Relaxed structures from a DFT study of gaseous AlMe(NHtBu); name: (tert-butylamido)(methyl)aluminium

They can include metastable forms and fragments. An ion may have rearranged or come apart. Learned potentials proposed many of the starting structures.

The neutral form of AlMe(NHtBu) (1 Al, 5 C, 13 H and 1 N atoms, doublet), relaxed in ωB97X-D3(BJ):
20
pbc="F F F"
Al -0.806 1.358 1.433
C -0.538 3.308 1.552
H -1.497 3.85 1.491
H 0.112 3.668 0.736
H -0.071 3.588 2.511
C -0.701 -1.705 0.542
C 0.133 -0.819 -0.386
C -0.408 -0.925 -1.821
C 1.6 -1.276 -0.353
N 0.041 0.569 0.074
H -1.759 -1.395 0.536
H -0.652 -2.758 0.224
H -0.332 -1.644 1.579
H -0.337 -1.957 -2.202
H -1.462 -0.609 -1.857
H 0.167 -0.273 -2.5
H 2.22 -0.633 -0.999
H 1.705 -2.315 -0.707
H 1.997 -1.213 0.672
H 0.585 1.181 -0.526

The cation of AlMe(NHtBu) (1 Al, 5 C, 13 H and 1 N atoms, charge +1, singlet), relaxed in ωB97X-D3(BJ):
20
pbc="F F F"
Al -0.161 1.547 0.619
C -0.869 2.767 1.897
H -1.97 2.767 1.866
H -0.517 3.79 1.688
H -0.551 2.492 2.916
C -0.598 -0.742 0.628
C 0.32 -0.665 -0.608
C -0.437 -1.119 -1.858
C 1.583 -1.499 -0.382
N 0.652 0.779 -0.69
H -1.542 -0.159 0.484
H -0.957 -1.754 0.864
H -0.065 -0.434 1.564
H -0.711 -2.183 -1.789
H -1.353 -0.526 -2.006
H 0.198 -0.991 -2.748
H 2.268 -1.38 -1.234
H 1.339 -2.569 -0.292
H 2.114 -1.18 0.528
H 1.257 1.061 -1.446

The anion of AlMe(NHtBu) (1 Al, 5 C, 13 H and 1 N atoms, charge -1, singlet), relaxed in ωB97X-D3(BJ):
20
pbc="F F F"
Al -1.1 1.267 1.663
C -0.477 3.198 1.343
H -0.919 3.924 2.051
H -0.743 3.53 0.318
H 0.627 3.272 1.437
C -0.747 -1.798 0.473
C 0.095 -0.778 -0.302
C -0.327 -0.81 -1.786
C 1.581 -1.184 -0.204
N -0.107 0.548 0.255
H -1.815 -1.535 0.423
H -0.605 -2.815 0.063
H -0.472 -1.797 1.539
H -0.177 -1.806 -2.241
H -1.391 -0.536 -1.874
H 0.26 -0.076 -2.366
H 2.212 -0.459 -0.747
H 1.767 -2.188 -0.63
H 1.896 -1.181 0.852
H 0.443 1.225 -0.268
